Relaxed surfaces of Hf5B8Hg2 (P-3m1)

Miller indices refer to the conventional cell with roughly a = 3.1 Å, c = 21.1 Å. A slab's termination, or an adsorbate's site, needn't be the most stable one. Unless it was free, the lattice is the bulk crystal's, which may come from another functional.

A (0001) slab (8 B, 5 Hf and 2 Hg atoms), relaxed in r2SCAN:
15
Lattice="3.1585 0 0 -1.5793 2.7354 0 0 0 33.5739" pbc="T T F"
Hg 1.579 0.912 7.447
Hf 0 0 9.907
B 1.579 0.912 11.58
B 0 1.824 11.574
Hf 0 0 13.321
B 1.579 0.912 15.056
B 0 1.824 15.052
Hf 0 0 16.787
B 1.579 0.912 18.521
B 0 1.824 18.518
Hf 0 0 20.253
B 1.579 0.912 22
B 0 1.824 21.994
Hf 0 0 23.667
Hg 0 1.824 26.127

A (11-20) slab (56 B, 35 Hf and 14 Hg atoms), relaxed in r2SCAN:
105
Lattice="5.4707 0 0 0 21.0599 0 0 0 24.4756" pbc="T T F"
Hg 4.512 9.132 7.258
Hg 0.959 11.928 7.258
Hf 2.758 6.585 7.384
Hf 2.713 14.475 7.384
Hf 2.735 0 7.468
Hf 2.743 3.396 7.486
B 0.897 5.162 7.542
B 4.574 15.897 7.542
Hf 2.728 17.664 7.486
B 0.871 1.722 7.587
B 4.603 1.716 7.587
B 4.584 5.138 7.555
B 0.887 15.922 7.555
B 0.868 19.344 7.587
B 4.6 19.337 7.587
Hg 1.841 9.245 8.695
Hg 3.63 11.815 8.695
Hf 5.459 6.841 9.001
Hf 0.011 14.219 9.001
Hf 0 0 9.076
B 1.831 1.707 9.08
B 3.64 1.707 9.082
Hf 0.001 3.453 9.065
B 1.827 5.147 9.077
B 3.643 5.156 9.084
B 1.828 15.904 9.084
B 3.644 15.913 9.077
Hf 5.469 17.607 9.065
B 1.831 19.353 9.082
B 3.639 19.352 9.08
Hf 2.738 6.868 10.625
Hg 4.541 9.331 10.569
Hg 0.929 11.729 10.569
Hf 2.733 14.192 10.625
Hf 2.735 0 10.674
B 0.917 1.727 10.668
B 4.554 1.725 10.669
Hf 2.735 3.465 10.678
B 0.911 5.223 10.656
B 4.556 5.214 10.657
B 0.915 15.846 10.657
B 4.56 15.837 10.656
Hf 2.736 17.595 10.678
B 0.917 19.335 10.669
B 4.554 19.333 10.668
Hf 0 0 12.238
B 1.818 1.725 12.238
B 3.652 1.725 12.238
Hf 5.468 3.482 12.238
B 1.816 5.218 12.238
B 3.646 5.226 12.238
Hf 0 6.903 12.238
Hg 1.849 9.291 12.238
Hg 3.622 11.769 12.238
Hf 0 14.157 12.238
B 1.825 15.834 12.238
B 3.655 15.841 12.238
Hf 0.003 17.578 12.238
B 1.818 19.335 12.238
B 3.652 19.335 12.238
Hf 2.735 0 13.801
B 0.917 1.727 13.807
B 4.554 1.725 13.806
Hf 2.735 3.465 13.798
B 0.911 5.223 13.82
B 4.556 5.214 13.818
B 0.915 15.846 13.818
B 4.56 15.837 13.82
Hf 2.736 17.595 13.798
B 0.917 19.335 13.806
B 4.554 19.333 13.807
Hf 2.738 6.868 13.851
Hg 4.541 9.331 13.906
Hg 0.929 11.729 13.906
Hf 2.733 14.192 13.851
Hf 0 0 15.4
B 1.831 1.707 15.395
B 3.64 1.707 15.394
Hf 0.001 3.453 15.41
B 1.827 5.147 15.398
B 3.643 5.156 15.392
B 1.828 15.904 15.392
B 3.644 15.913 15.398
Hf 5.469 17.607 15.41
B 1.831 19.353 15.394
B 3.639 19.352 15.395
Hf 5.459 6.841 15.475
Hf 0.011 14.219 15.475
Hg 1.841 9.245 15.78
Hg 3.63 11.815 15.78
B 0.871 1.722 16.889
B 4.603 1.716 16.888
B 4.584 5.138 16.921
B 0.897 5.162 16.933
B 0.887 15.922 16.921
B 4.574 15.897 16.933
B 0.868 19.344 16.888
B 4.6 19.337 16.889
Hf 2.735 0 17.008
Hf 2.743 3.396 16.99
Hf 2.728 17.664 16.99
Hf 2.758 6.585 17.091
Hf 2.713 14.475 17.091
Hg 4.512 9.132 17.218
Hg 0.959 11.928 17.218

A (10-14) slab (40 B, 25 Hf and 10 Hg atoms), relaxed in r2SCAN:
75
Lattice="3.1585 0 0 0 23.7326 0 0 0 28.0765" pbc="T T F"
Hf 0 5.823 7.467
B 1.579 4.191 7.783
Hf 1.579 1.789 8.527
B 0 3.721 8.472
B 0 23.727 8.624
Hg 1.579 7.964 8.828
Hg 1.579 11.007 8.785
B 1.579 19.466 9.348
Hf 0 21.27 9.283
B 1.579 23.223 9.254
Hf 1.579 4.872 10.049
B 0 15.16 10.035
Hf 1.579 16.986 9.991
B 0 18.938 9.963
B 0 2.946 10.113
Hf 0 12.772 10.639
B 1.579 14.639 10.651
B 1.579 2.538 10.925
B 1.579 22.366 10.896
Hf 0 0.587 10.987
Hg 0 9.572 11.114
B 0 18.045 11.598
Hf 1.579 19.992 11.698
B 0 21.927 11.684
Hg 0 6.62 11.808
B 1.579 13.707 12.289
Hf 0 15.661 12.399
B 1.579 17.6 12.386
Hf 0 3.589 12.526
B 1.579 1.709 12.578
Hf 1.579 11.349 13.067
B 0 13.252 13.067
B 0 21.08 13.296
Hf 1.579 23.043 13.345
B 0 1.287 13.386
Hg 1.579 8.343 13.681
B 1.579 16.741 13.997
Hf 0 18.688 14.038
B 1.579 20.636 14.08
Hg 1.579 5.3 14.396
B 0 12.357 14.69
Hf 1.579 14.333 14.731
B 0 16.297 14.78
B 0 0.392 15.01
Hf 1.579 2.295 15.009
B 1.579 11.935 15.499
Hf 0 10.055 15.55
B 1.579 19.776 15.69
Hf 0 21.715 15.677
B 1.579 23.669 15.787
Hg 0 7.024 16.268
B 0 15.449 16.392
Hf 1.579 17.384 16.379
B 0 19.332 16.479
Hg 0 4.072 16.963
Hf 0 13.057 17.089
B 1.579 11.106 17.152
B 1.579 15.01 17.18
Hf 0 0.872 17.437
B 1.579 22.738 17.426
Hf 1.579 8.772 18.027
B 0 10.698 17.963
B 0 22.217 18.041
B 0 18.439 18.114
Hf 1.579 20.391 18.086
B 1.579 17.91 18.729
B 1.579 14.154 18.823
Hf 0 16.107 18.793
Hg 1.579 5.68 19.248
Hg 1.579 2.636 19.292
Hf 1.579 11.855 19.55
B 0 13.649 19.453
B 0 9.923 19.604
B 1.579 9.453 20.293
Hf 0 7.821 20.61

A (11-21) slab (56 B, 35 Hf and 14 Hg atoms), relaxed in r2SCAN with the first 41 atoms held:
105
Lattice="5.4707 0 0 2.7354 21.1191 0 0 0 25.838" pbc="T T F"
B 4.559 15.447 10.954
B 6.383 15.459 10.955
Hf 2.735 17.186 11.085
B 4.559 18.916 11.214
B 6.383 18.918 11.214
Hf 2.735 20.647 11.344
B 1.824 1.257 11.474
B 3.647 1.258 11.474
Hf 5.471 2.988 11.604
B 1.824 4.716 11.733
B 3.647 4.727 11.734
Hf 5.471 6.386 11.858
Hg 1.824 8.789 12.039
Hg 3.647 11.268 12.225
Hf 5.471 13.67 12.405
B 3.647 15.34 12.53
B 7.294 15.329 12.529
Hf 5.471 17.068 12.659
B 3.647 18.8 12.789
B 7.294 18.798 12.789
Hf 5.471 20.529 12.919
B 0.912 1.14 13.049
B 4.559 1.138 13.049
Hf 2.735 2.87 13.178
B 0.912 4.609 13.309
B 4.559 4.598 13.308
Hf 2.735 6.268 13.433
Hg 4.559 8.67 13.613
Hg 6.383 11.15 13.799
Hf 2.735 13.552 13.979
B 4.559 15.211 14.104
B 6.383 15.222 14.105
Hf 2.735 16.95 14.234
B 4.559 18.68 14.364
B 6.383 18.682 14.364
Hf 2.735 20.41 14.494
B 1.824 1.02 14.623
B 3.647 1.022 14.624
Hf 5.471 2.752 14.753
B 1.824 4.48 14.883
B 3.647 4.491 14.884
Hg 6.558 11.715 7.386
Hf 2.727 14.293 7.607
B 4.577 15.709 7.85
B 6.357 15.724 7.856
Hf 2.729 17.487 7.917
B 4.601 19.155 8.141
B 6.338 19.16 8.141
Hf 2.736 20.887 8.155
B 1.871 1.473 8.4
B 3.605 1.478 8.401
Hf 5.48 3.166 8.432
Hg 1.808 8.856 8.436
B 1.85 4.897 8.634
B 3.632 4.925 8.626
Hf 5.499 6.35 8.568
Hg 3.748 11.52 8.79
Hf 5.489 13.945 9.208
B 3.644 15.628 9.379
B 7.299 15.621 9.384
Hf 5.469 17.317 9.483
B 3.64 19.058 9.633
B 7.301 19.059 9.634
Hf 5.471 20.765 9.755
B 0.906 1.352 9.89
B 4.567 1.353 9.889
Hf 2.739 3.096 10.003
Hg 4.576 8.901 10.012
B 0.907 4.797 10.161
B 4.566 4.791 10.153
Hf 2.723 6.482 10.212
Hg 6.411 11.348 10.608
Hf 2.732 13.803 10.8
Hf 5.474 6.135 15.037
Hg 1.795 8.59 15.23
Hf 5.483 13.456 15.626
B 3.641 15.147 15.685
B 7.299 15.141 15.677
Hg 3.63 11.037 15.826
Hf 5.468 16.842 15.835
B 3.639 18.585 15.949
B 7.301 18.586 15.948
Hf 5.47 20.292 16.083
B 0.905 0.879 16.204
B 4.566 0.88 16.205
Hf 2.737 2.621 16.354
B 0.907 4.317 16.454
B 4.562 4.311 16.459
Hf 2.717 5.993 16.63
Hg 4.458 8.418 17.048
B 4.574 15.013 17.212
B 6.356 15.041 17.204
Hf 2.707 13.588 17.27
Hg 6.398 11.082 17.402
Hf 2.726 16.773 17.406
B 4.601 18.461 17.437
B 6.335 18.465 17.438
B 1.868 0.778 17.697
B 3.605 0.783 17.697
Hf 2.735 20.171 17.683
Hf 5.477 2.451 17.921
B 1.849 4.215 17.982
B 3.629 4.229 17.988
Hf 5.48 5.646 18.231
Hg 1.648 8.223 18.452

A (01-13) slab (40 B, 25 Hf and 10 Hg atoms), relaxed in r2SCAN:
75
Lattice="3.1585 0 0 -1.5793 22.6022 0 0 0 27.7145" pbc="T T F"
Hf 0 3.243 7.608
B 1.579 5.012 7.824
B 1.579 20.423 8.052
Hg 1.579 12.619 8.165
Hg 0 9.882 8.302
B 0 5.439 8.486
B 0 20.605 8.517
Hf 1.579 7.283 8.749
Hf 0 15.22 8.731
Hf 0 0.012 8.846
B 1.579 1.935 9.015
B 1.579 16.852 9.19
B 0 2.276 9.849
B 0 17.284 9.914
Hf 1.579 4.176 10.101
Hf 1.579 19.24 10.074
B 0 6.13 10.227
B 0 21.262 10.269
B 1.579 6.488 11.056
Hg 1.579 10.919 11.067
Hg 0 13.471 11.082
B 1.579 21.604 11.107
Hf 0 8.37 11.22
Hf 1.579 0.973 11.327
Hf 1.579 16.063 11.418
B 0 2.92 11.568
B 0 17.96 11.614
B 1.579 3.267 12.402
B 1.579 18.332 12.439
Hf 0 5.233 12.581
Hf 0 20.305 12.612
B 1.579 7.19 12.747
B 1.579 22.275 12.805
B 1.579 0.021 13.64
B 0 7.544 13.584
Hf 1.579 9.426 13.757
Hg 0 12.016 13.761
Hf 0 1.986 13.857
Hg 1.579 14.559 13.953
Hf 0 17.148 13.958
B 1.579 3.951 14.074
B 1.579 19.031 14.131
B 0 4.299 14.91
B 0 19.384 14.968
Hf 1.579 6.27 15.102
Hf 1.579 21.342 15.133
B 1.579 0.706 15.313
B 0 8.243 15.275
B 0 1.053 16.147
B 1.579 8.614 16.1
Hf 0 10.511 16.297
Hf 1.579 3 16.387
Hf 1.579 18.205 16.494
B 0 4.971 16.607
Hg 1.579 13.104 16.633
Hg 0 15.656 16.648
B 0 20.087 16.658
B 1.579 5.313 17.445
B 1.579 20.445 17.487
Hf 0 7.334 17.64
Hf 0 22.399 17.613
B 1.579 9.291 17.8
B 0 1.696 17.865
B 0 9.723 18.524
B 1.579 2.037 18.7
Hf 0 3.961 18.869
Hf 1.579 11.355 18.984
Hf 0 19.292 18.966
B 1.579 5.969 19.197
B 1.579 21.136 19.228
Hg 1.579 16.693 19.412
Hg 0 13.956 19.55
B 0 6.152 19.662
B 0 21.562 19.891
Hf 0 0.729 20.106

A (11-24) slab (56 B, 35 Hf and 14 Hg atoms), relaxed in r2SCAN with the first 45 atoms held:
105
Lattice="5.4707 0 0 0 21.9869 0 0 0 28.0283" pbc="T T F"
Hf 2.735 1.055 11.986
Hf 2.735 12.223 12.038
B 1.824 17.602 12.003
B 3.647 17.604 12.003
Hg 1.824 7.08 12.144
B 0.912 2.725 12.487
B 4.559 2.715 12.484
B 0.912 13.827 12.519
B 4.559 13.817 12.516
Hf 0 19.265 12.501
Hg 3.647 9.462 12.859
Hf 2.735 4.319 12.965
Hf 2.735 15.487 13.017
B 1.824 20.925 13
B 3.647 20.927 13
Hf 0 0.601 13.498
B 4.559 17.148 13.515
B 0.912 17.15 13.516
Hf 0 11.769 13.551
Hg 4.559 6.627 13.657
B 1.824 2.261 13.996
B 3.647 2.272 13.999
B 1.824 13.363 14.029
B 3.647 13.374 14.032
Hf 2.735 18.811 14.014
Hg 0.912 9.008 14.371
Hf 0 3.866 14.478
Hf 0 15.033 14.53
B 0.912 20.473 14.513
B 4.559 20.471 14.512
Hf 2.735 0.148 15.011
B 1.824 16.695 15.028
B 3.647 16.696 15.029
Hf 2.735 11.315 15.063
Hg 1.824 6.173 15.17
B 0.912 1.818 15.512
B 4.559 1.807 15.509
B 0.912 12.92 15.545
B 4.559 12.909 15.542
Hf 0 18.357 15.527
Hg 3.647 8.554 15.884
Hf 2.735 3.412 15.99
Hf 2.735 14.58 16.043
B 1.824 20.018 16.025
B 3.647 20.02 16.026
Hf 0.016 13.924 7.51
B 1.85 15.217 8.048
B 3.628 15.216 8.034
Hg 0.93 11.103 8.1
Hf 0 16.946 8.489
Hf 2.767 13.211 9.005
B 1.867 18.512 9.058
B 3.607 18.517 9.057
Hf 0.004 20.197 9.446
B 0.914 14.811 9.524
B 4.571 14.816 9.521
Hg 3.747 10.356 9.645
Hf 2.738 16.432 9.977
B 1.87 21.821 10.056
B 3.601 21.821 10.059
Hg 4.623 7.399 10.282
Hf 0.006 1.486 10.454
Hf 5.458 12.708 10.491
B 0.907 18.094 10.496
B 4.568 18.095 10.496
B 1.854 3.155 11.037
B 3.62 3.158 11.032
B 1.823 14.289 11.01
B 3.65 14.297 11.012
Hf 2.737 19.733 10.978
Hg 1.023 9.911 11.161
Hf 0.001 4.605 11.26
Hf 0.003 15.956 11.527
B 0.904 21.373 11.477
B 4.568 21.373 11.476
Hf 5.468 21.665 16.501
B 0.903 16.249 16.553
B 4.567 16.248 16.551
Hf 5.47 11.03 16.768
Hg 4.448 5.724 16.868
B 1.821 1.338 17.017
B 3.647 1.345 17.018
B 1.85 12.477 16.996
B 3.617 12.48 16.992
Hf 2.734 17.889 17.05
Hf 0.012 2.926 17.537
B 0.903 19.527 17.532
B 4.564 19.528 17.532
Hf 5.465 14.149 17.574
Hg 0.848 8.236 17.746
B 1.87 15.801 17.97
B 3.6 15.801 17.972
Hf 2.733 21.19 18.052
Hg 1.724 5.279 18.384
B 0.9 0.819 18.508
B 4.556 0.824 18.504
Hf 5.467 17.425 18.583
Hf 2.704 2.424 19.024
B 1.863 19.104 18.972
B 3.603 19.11 18.97
Hf 0 20.676 19.54
Hg 4.541 4.531 19.928
B 1.842 0.419 19.995
B 3.621 0.418 19.981
Hf 5.455 1.711 20.518

A (11-23) slab (56 B, 35 Hf and 14 Hg atoms), relaxed in r2SCAN with the first 43 atoms held:
105
Lattice="5.4707 0 0 2.7354 21.5863 0 0 0 27.2637" pbc="T T F"
Hg 6.383 10.446 11.594
B 1.824 3.689 11.692
B 3.647 3.7 11.695
B 3.647 18.162 11.711
B 7.294 18.16 11.71
Hf 5.471 5.324 12.06
Hf 2.735 12.796 12.122
Hf 5.471 19.853 12.091
B 4.559 14.42 12.488
B 6.383 14.431 12.49
B 3.647 21.547 12.472
B 7.294 21.545 12.472
Hg 1.824 7.674 12.589
Hf 2.735 1.652 12.853
Hf 2.735 16.121 12.87
Hg 3.647 10.099 13.134
B 4.559 3.343 13.233
B 0.912 3.354 13.235
B 4.559 17.813 13.251
B 6.383 17.815 13.251
Hf 2.735 4.977 13.601
Hf 2.735 19.507 13.632
Hf 5.471 12.45 13.663
B 1.824 14.073 14.028
B 3.647 14.084 14.031
B 4.559 21.198 14.012
B 6.383 21.2 14.013
Hg 4.559 7.327 14.129
Hf 5.471 1.306 14.393
Hf 5.471 15.775 14.411
Hg 6.383 9.753 14.675
B 1.824 2.996 14.774
B 3.647 3.007 14.776
B 3.647 17.468 14.792
B 7.294 17.467 14.792
Hf 5.471 4.631 15.141
Hf 2.735 12.103 15.204
Hf 5.471 19.16 15.173
B 4.559 13.727 15.569
B 6.383 13.738 15.571
B 3.647 20.853 15.554
B 7.294 20.851 15.553
Hg 1.824 6.981 15.67
Hf 5.498 14.131 7.51
B 3.632 15.482 7.92
B 7.318 15.486 7.925
Hf 5.47 17.242 8.248
Hg 6.518 11.251 8.367
B 3.608 18.859 8.707
B 7.338 18.854 8.707
Hf 2.759 13.561 9.04
Hf 5.471 20.564 8.975
Hg 1.939 8.329 9.239
B 4.57 15.191 9.43
B 6.386 15.196 9.434
B 0.869 0.646 9.472
B 4.607 0.644 9.469
Hg 3.794 10.804 9.73
Hf 2.739 2.331 9.75
Hf 2.74 16.842 9.766
B 0.887 4.04 10.212
B 4.583 4.03 10.214
B 4.568 18.541 10.171
B 6.378 18.541 10.171
Hf 2.728 5.504 10.354
Hf 2.737 20.214 10.534
Hg 4.682 7.926 10.571
Hf 5.471 13.169 10.552
B 1.833 0.3 10.918
B 3.639 0.3 10.918
B 3.653 14.79 10.955
B 7.296 14.786 10.955
Hf 5.471 2.017 11.284
Hf 5.473 16.483 11.35
Hf 2.733 0.944 15.914
Hf 2.735 15.41 15.979
B 0.91 2.641 16.308
B 4.553 2.637 16.309
B 4.567 17.127 16.346
B 6.373 17.127 16.346
Hf 2.735 4.258 16.712
Hg 3.524 9.501 16.693
Hf 2.734 18.799 16.73
Hf 5.478 11.923 16.909
B 1.849 13.386 17.052
B 3.623 13.397 17.05
B 4.564 20.472 17.093
B 6.373 20.472 17.092
Hf 5.466 0.585 17.498
Hg 4.412 6.623 17.534
Hf 5.467 15.096 17.514
B 1.82 2.231 17.83
B 3.637 2.236 17.834
B 3.599 16.783 17.795
B 7.337 16.781 17.792
Hg 6.267 9.098 18.024
Hf 5.447 3.866 18.223
Hf 5.471 18.449 18.288
B 3.604 20.159 18.556
B 7.334 20.154 18.556
Hg 1.688 6.176 18.896
Hf 2.736 0.185 19.016
B 0.888 1.94 19.339
B 4.574 1.945 19.344
Hf 2.708 3.296 19.753

A (11-22) slab (56 B, 35 Hf and 14 Hg atoms), relaxed in r2SCAN with the first 41 atoms held:
105
Lattice="5.4707 0 0 0 21.2955 0 0 0 27.1256" pbc="T T F"
Hf 0 5.865 11.459
Hf 2.735 16.693 11.486
B 0.912 18.41 11.744
B 4.559 18.408 11.744
Hg 1.824 8.247 11.817
Hf 2.735 20.124 12.001
Hg 3.647 10.706 12.185
B 0.912 0.545 12.258
B 4.559 0.543 12.258
Hf 2.735 2.26 12.516
Hf 0 13.088 12.543
B 0.912 3.985 12.774
B 4.559 3.974 12.773
B 1.824 14.734 12.789
B 3.647 14.745 12.791
Hf 2.735 5.631 13.021
Hf 0 16.458 13.048
B 1.824 18.174 13.305
B 3.647 18.175 13.306
Hg 4.559 8.013 13.378
Hf 0 19.89 13.563
Hg 0.912 10.472 13.747
B 1.824 0.309 13.82
B 3.647 0.311 13.82
Hf 0 2.026 14.077
Hf 2.735 12.854 14.104
B 1.824 3.74 14.334
B 3.647 3.751 14.336
B 0.912 14.511 14.353
B 4.559 14.5 14.351
Hf 0 5.397 14.583
Hf 2.735 16.224 14.61
Hg 1.824 7.779 14.94
B 0.912 17.941 14.867
B 4.559 17.939 14.867
Hf 2.735 19.656 15.125
Hg 3.647 10.237 15.309
B 0.912 0.077 15.382
B 4.559 0.075 15.382
Hf 2.735 1.792 15.639
Hf 0 12.62 15.666
Hg 1.075 11.698 7.252
Hf 2.749 14.086 7.802
B 0.894 15.472 8.166
B 4.588 15.463 8.154
Hf 2.734 17.235 8.35
B 0.87 18.881 8.699
B 4.603 18.878 8.697
Hf 2.735 20.606 8.84
Hg 3.755 11.198 8.862
B 0.871 1.006 9.212
B 4.606 1 9.211
Hf 2.744 2.695 9.371
Hf 0.019 13.591 9.393
B 4.589 4.424 9.719
B 0.894 4.451 9.709
B 1.834 15.261 9.675
B 3.651 15.271 9.675
Hf 2.766 5.884 9.791
Hg 4.43 8.415 9.806
Hf 0.004 16.945 9.901
B 1.832 18.671 10.179
B 3.642 18.671 10.178
Hf 0.001 20.366 10.423
Hg 0.998 10.864 10.503
B 1.833 0.765 10.685
B 3.64 0.764 10.685
Hf 0.003 2.499 10.929
Hf 2.74 13.339 10.96
B 1.829 4.175 11.211
B 3.645 4.184 11.222
B 0.917 14.979 11.228
B 4.561 14.976 11.227
B 0.91 3.509 15.899
B 4.554 3.505 15.898
B 1.826 14.3 15.904
B 3.642 14.31 15.914
Hf 2.731 5.145 16.166
Hf 5.467 15.985 16.196
B 1.83 17.721 16.44
B 3.638 17.72 16.441
Hg 4.473 7.62 16.623
Hf 5.469 19.414 16.703
B 1.829 21.109 16.947
B 3.638 21.109 16.946
Hf 5.467 1.54 17.225
Hg 1.041 10.07 17.319
Hf 2.705 12.6 17.335
B 4.577 14.034 17.416
B 0.882 14.06 17.406
B 1.82 3.214 17.451
B 3.637 3.224 17.45
Hf 5.452 4.894 17.733
Hf 2.727 15.79 17.754
B 0.865 17.485 17.914
B 4.6 17.479 17.913
Hg 1.716 7.287 18.264
Hf 2.735 19.174 18.286
B 0.868 20.902 18.428
B 4.601 20.899 18.426
Hf 2.737 1.249 18.776
B 0.883 3.022 18.972
B 4.577 3.013 18.96
Hf 2.722 4.399 19.324
Hg 4.396 6.787 19.874

A (11-22) slab (56 B, 35 Hf and 14 Hg atoms), relaxed in r2SCAN with the first 41 atoms held:
105
Lattice="5.4707 0 0 0 21.2955 0 0 0 26.7683" pbc="T T F"
B 0.912 14.979 11.229
B 4.559 14.968 11.228
Hf 0 5.865 11.459
Hf 2.735 16.693 11.486
B 0.912 18.41 11.744
B 4.559 18.408 11.744
Hg 1.824 8.247 11.817
Hf 2.735 20.124 12.001
Hg 3.647 10.706 12.185
B 0.912 0.545 12.258
B 4.559 0.543 12.258
Hf 2.735 2.26 12.516
Hf 0 13.088 12.543
B 0.912 3.985 12.774
B 4.559 3.974 12.773
B 1.824 14.734 12.789
B 3.647 14.745 12.791
Hf 2.735 5.631 13.021
Hf 0 16.458 13.048
B 1.824 18.174 13.305
B 3.647 18.175 13.306
Hg 4.559 8.013 13.378
Hf 0 19.89 13.563
Hg 0.912 10.472 13.747
B 1.824 0.309 13.82
B 3.647 0.311 13.82
Hf 0 2.026 14.077
Hf 2.735 12.854 14.104
B 1.824 3.74 14.334
B 3.647 3.751 14.336
B 0.912 14.511 14.353
B 4.559 14.5 14.351
Hf 0 5.397 14.583
Hf 2.735 16.224 14.61
Hg 1.824 7.779 14.94
B 0.912 17.941 14.867
B 4.559 17.939 14.867
Hf 2.735 19.656 15.125
Hg 3.647 10.237 15.309
B 0.912 0.077 15.382
B 4.559 0.075 15.382
Hg 1.132 11.549 7.385
Hf 2.731 14.093 7.793
B 0.89 15.49 8.16
B 4.58 15.474 8.151
Hg 2.015 8.652 8.44
Hf 2.73 17.238 8.35
B 0.867 18.889 8.699
B 4.602 18.883 8.699
Hg 3.8 11.248 8.786
Hf 2.737 20.609 8.84
B 0.868 1.007 9.214
B 4.605 1.005 9.212
Hf 2.74 2.702 9.369
Hf 0.026 13.611 9.37
B 0.888 4.444 9.708
B 4.585 4.43 9.717
B 1.832 15.267 9.675
B 3.647 15.275 9.671
Hf 2.734 5.902 9.751
Hg 4.703 8.363 9.782
Hf 0 16.95 9.901
B 1.831 18.674 10.179
B 3.64 18.673 10.179
Hf 0 20.369 10.425
Hg 0.956 10.926 10.582
B 1.832 0.766 10.684
B 3.639 0.766 10.685
Hf 5.47 2.502 10.929
Hf 2.738 13.345 10.948
B 1.826 4.179 11.21
B 3.641 4.196 11.216
Hf 2.734 1.78 15.621
Hf 0.019 12.627 15.735
B 0.911 3.503 15.891
B 4.553 3.497 15.89
B 1.832 14.306 15.91
B 3.645 14.314 15.92
Hf 2.741 5.15 16.17
Hf 5.469 15.988 16.199
B 1.831 17.724 16.441
B 3.639 17.722 16.441
Hf 5.469 19.417 16.703
Hg 4.489 7.609 16.777
B 1.829 21.11 16.947
B 3.638 21.11 16.945
Hf 5.465 1.541 17.223
Hg 1.009 10.05 17.262
B 1.82 3.207 17.436
B 3.636 3.215 17.441
Hf 2.707 12.612 17.351
B 4.576 14.049 17.432
B 0.894 14.08 17.425
Hf 5.449 4.879 17.706
Hf 2.729 15.797 17.757
B 0.864 17.493 17.915
B 4.603 17.486 17.914
Hg 1.741 7.207 18.242
Hf 2.736 19.18 18.286
B 0.867 20.906 18.428
B 4.6 20.902 18.428
Hf 2.736 1.256 18.768
B 0.887 3.029 18.963
B 4.576 3.039 18.964
Hf 2.701 4.412 19.278

A (11-23) slab (56 B, 35 Hf and 14 Hg atoms), relaxed in r2SCAN with the first 47 atoms held:
105
Lattice="5.4707 0 0 2.7354 21.5863 0 0 0 28.3211" pbc="T T F"
Hf 2.735 1.652 11.841
Hf 2.735 16.121 11.858
Hg 3.647 10.099 12.122
B 4.559 3.343 12.221
B 0.912 3.354 12.223
B 4.559 17.813 12.239
B 6.383 17.815 12.239
Hf 2.735 4.977 12.589
Hf 2.735 19.507 12.62
Hf 5.471 12.45 12.651
B 1.824 14.073 13.016
B 3.647 14.084 13.019
B 4.559 21.198 13
B 6.383 21.2 13.001
Hg 4.559 7.327 13.117
Hf 5.471 1.306 13.381
Hf 5.471 15.775 13.399
Hg 6.383 9.753 13.663
B 1.824 2.996 13.762
B 3.647 3.007 13.764
B 3.647 17.468 13.78
B 7.294 17.467 13.78
Hf 5.471 4.631 14.129
Hf 2.735 12.103 14.192
Hf 5.471 19.16 14.161
B 3.647 20.853 14.542
B 7.294 20.851 14.541
B 4.559 13.727 14.557
B 6.383 13.738 14.559
Hg 1.824 6.981 14.658
Hf 2.735 0.959 14.922
Hf 2.735 15.428 14.94
Hg 3.647 9.406 15.204
B 4.559 2.649 15.302
B 0.912 2.66 15.305
B 4.559 17.12 15.32
B 6.383 17.122 15.321
Hf 2.735 4.284 15.67
Hf 5.471 11.756 15.732
Hf 2.735 18.813 15.701
B 1.824 13.38 16.098
B 3.647 13.391 16.1
B 4.559 20.505 16.082
B 6.383 20.507 16.082
Hg 4.559 6.634 16.199
Hf 5.471 0.612 16.463
Hf 5.471 15.081 16.48
Hg 6.523 11.495 7.252
Hf 2.735 13.829 7.976
B 4.586 15.157 8.45
B 6.361 15.169 8.451
Hg 3.711 10.974 8.848
Hf 2.733 16.908 8.772
B 4.601 18.513 9.237
B 6.341 18.516 9.236
Hf 5.5 13.205 9.538
Hf 2.736 20.22 9.505
B 3.647 14.844 9.947
B 7.303 14.842 9.948
B 1.872 0.297 10.002
B 3.602 0.3 10.004
Hf 5.478 1.975 10.285
Hf 5.471 16.498 10.299
Hg 6.453 10.384 10.461
B 1.854 3.669 10.746
B 3.624 3.696 10.742
B 3.641 18.195 10.7
B 7.302 18.195 10.701
Hf 5.5 5.128 10.918
Hg 1.751 7.601 11.127
Hf 2.729 12.814 11.088
Hf 5.472 19.864 11.067
B 3.639 21.536 11.45
B 7.303 21.536 11.449
B 4.558 14.43 11.473
B 6.386 14.437 11.474
B 1.82 2.297 16.847
B 3.648 2.304 16.848
B 3.638 16.783 16.872
B 7.302 16.784 16.871
Hf 5.477 3.92 17.233
Hg 6.455 9.133 17.194
Hf 5.47 18.456 17.254
Hf 2.706 11.606 17.403
B 4.582 13.038 17.579
B 6.352 13.065 17.575
B 3.639 20.125 17.62
B 7.3 20.125 17.621
Hg 1.753 6.35 17.86
Hf 2.735 0.235 18.022
Hf 2.728 14.758 18.036
B 4.604 16.434 18.317
B 6.334 16.437 18.319
B 0.903 1.892 18.373
B 4.559 1.89 18.374
Hf 2.706 3.529 18.783
Hf 2.735 18.1 18.816
B 4.6 19.804 19.085
B 6.34 19.807 19.085
Hg 4.495 5.76 19.473
Hf 2.738 21.412 19.549
B 1.845 1.565 19.87
B 3.62 1.576 19.872
Hf 5.471 2.904 20.345
Hg 1.683 5.239 21.069
